Relaxed structures: Fm-3m Ag(111) on P63/mmc Al5C3N(0001)

4 cells of Ag(111) on 3 of Al5C3N(0001), with [1-10] along [1-100]; the film is strained by −0.3% and −0.3% in the plane and +0.4% along its normal. The learned potential PET-MAD placed the film on the substrate, for up to three pairs of terminations. DFT then relaxed up to 6 Å on each side of the interface, with the rest of the substrate held and the rest of the film rigid, and the same atoms of each slab alone.

The interface (Ag20Al30C18N6), relaxed in r2SCAN+rVV10:
74
Lattice="0 5.7543 0 -4.9834 -2.8772 0 0 0 44.8" pbc="T T F"
N -3.32 -0.003 7.053
N -4.981 2.874 7.053
N -1.659 2.874 7.053
Al -4.982 0.956 7.192
Al -1.66 0.956 7.192
Al -3.321 3.833 7.192
Al -3.321 -0.004 9.083
Al -4.982 2.873 9.083
Al -1.66 2.873 9.083
C -4.981 0.955 9.403
C -1.659 0.955 9.403
C -3.32 3.832 9.403
Al -3.322 -1.918 11.315
Al -1.661 0.959 11.315
Al 0 3.836 11.315
C -3.322 0 12.305
C 0 0 12.305
C -1.661 2.877 12.305
Al -1.661 -0.959 13.296
Al -3.322 1.918 13.296
Al 0 1.918 13.296
C -1.661 -0.959 15.212
C -3.322 1.918 15.212
C 0 1.918 15.212
Al -3.322 0 15.504
Al 0 0 15.504
Al -1.661 2.877 15.504
Al -1.661 -0.959 17.494
N -3.322 0 17.494
N 0 0 17.494
Al -3.322 1.918 17.494
Al 0 1.918 17.494
N -1.661 2.877 17.494
Al -3.322 0 19.485
Al 0 0 19.485
Al -1.661 2.877 19.485
C -1.661 -0.959 19.777
C -3.322 1.918 19.777
C 0 1.918 19.777
Al -1.658 -0.955 21.692
Al -3.323 1.921 21.692
Al 0 1.919 21.692
C -4.983 -2.874 22.697
C -3.321 0.005 22.681
C -1.659 2.881 22.681
Al -3.311 -1.906 23.679
Al -4.982 0.95 23.683
Al -1.673 0.972 23.683
C -3.318 -1.906 25.608
C -4.982 0.963 25.614
C -1.667 0.973 25.616
Al -3.321 0.007 25.924
Al 0 0.009 25.884
Al -1.662 2.891 25.923
Ag -2.516 -1.389 28.341
Ag -4.947 0.184 28.307
Ag -2.384 1.474 28.311
Ag -4.932 -2.769 28.551
Ag -4.085 1.518 30.747
Ag -1.613 2.959 30.685
Ag -4.114 -1.319 30.761
Ag -1.639 0.065 30.755
Ag -3.291 0.066 33.084
Ag -0.8 1.505 33.084
Ag -3.291 2.943 33.084
Ag -0.8 4.382 33.084
Ag -4.952 -2.815 35.442
Ag -2.46 -1.376 35.442
Ag -4.952 0.062 35.442
Ag -2.46 1.501 35.442
Ag -4.122 -1.373 37.81
Ag -1.63 0.065 37.81
Ag -4.122 1.504 37.81
Ag -1.63 2.943 37.81

The strained slab of Fm-3m Ag(111) alone (Ag20), relaxed in r2SCAN+rVV10:
20
Lattice="0 5.7543 0 -4.9834 -2.8772 0 0 0 23.04" pbc="T T F"
Ag -4.935 -2.759 6.794
Ag -2.444 -1.322 6.796
Ag -4.934 0.119 6.796
Ag -2.443 1.554 6.795
Ag -4.106 -1.321 9.165
Ag -1.612 0.113 9.166
Ag -4.102 1.555 9.165
Ag -1.611 2.992 9.162
Ag -3.273 0.114 11.519
Ag -0.781 1.552 11.519
Ag -3.273 2.991 11.519
Ag -0.781 4.429 11.519
Ag -4.933 -2.767 13.877
Ag -2.441 -1.329 13.877
Ag -4.933 0.11 13.877
Ag -2.441 1.548 13.877
Ag -4.103 -1.326 16.246
Ag -1.611 0.113 16.246
Ag -4.103 1.552 16.246
Ag -1.611 2.99 16.246

The interface (Ag20Al30C18N6), relaxed in r2SCAN+rVV10:
74
Lattice="0 5.7543 0 -4.9834 -2.8772 0 0 0 44.8" pbc="T T F"
Al -3.323 -0.001 6.987
Al -1.662 2.876 6.987
Al -0.001 5.753 6.987
C -3.323 1.917 7.23
C -0.001 1.917 7.23
C -1.662 4.794 7.23
Al -4.98 -0.961 9.172
Al -3.319 1.916 9.172
Al -1.658 4.793 9.172
C -3.321 -0.002 10.178
C -4.983 2.875 10.178
C -1.66 2.875 10.178
Al -1.661 0.958 11.163
Al -3.322 3.835 11.163
Al 0 3.835 11.163
C -3.322 -1.918 13.077
C -1.661 0.959 13.077
C 0 3.836 13.077
Al -3.322 0 13.369
Al 0 0 13.369
Al -1.661 2.877 13.369
Al -3.322 -1.918 15.359
N -3.322 0 15.359
N 0 0 15.359
Al -1.661 0.959 15.359
N -1.661 2.877 15.359
Al 0 3.836 15.359
Al -3.322 0 17.349
Al 0 0 17.349
Al -1.661 2.877 17.349
C -3.322 -1.918 17.641
C -1.661 0.959 17.641
C 0 3.836 17.641
Al -3.322 -1.918 19.557
Al -1.661 0.959 19.557
Al 0 3.836 19.557
C -3.322 0 20.549
C 0 0 20.549
C -1.661 2.877 20.549
Al -1.661 -0.958 21.543
Al -3.323 1.919 21.542
Al -0.001 1.918 21.543
C -1.661 -0.956 23.458
C -3.324 1.919 23.456
C -0.002 1.917 23.457
Al -3.325 0.001 23.761
Al 0 0 23.761
Al -1.663 2.878 23.761
Al -1.663 -0.96 25.695
Al -3.322 1.917 25.698
Al 0 1.921 25.696
N -3.322 0.001 25.77
N -0.001 0.002 25.792
N -1.663 2.876 25.771
Ag -4.911 2.871 28.459
Ag -4.899 0.004 28.573
Ag -2.403 1.43 28.58
Ag -2.421 4.296 28.578
Ag -4.088 -1.459 30.889
Ag -1.579 -0.017 30.892
Ag -4.081 1.441 30.89
Ag -1.584 2.863 30.917
Ag -3.266 -0.043 33.237
Ag -0.774 1.396 33.237
Ag -3.266 2.834 33.237
Ag -0.774 4.273 33.237
Ag -4.926 -0.047 35.596
Ag -2.435 1.392 35.596
Ag -4.926 2.83 35.596
Ag -2.435 4.269 35.596
Ag -4.096 -1.482 37.964
Ag -1.605 -0.044 37.964
Ag -4.096 1.395 37.964
Ag -1.605 2.833 37.964
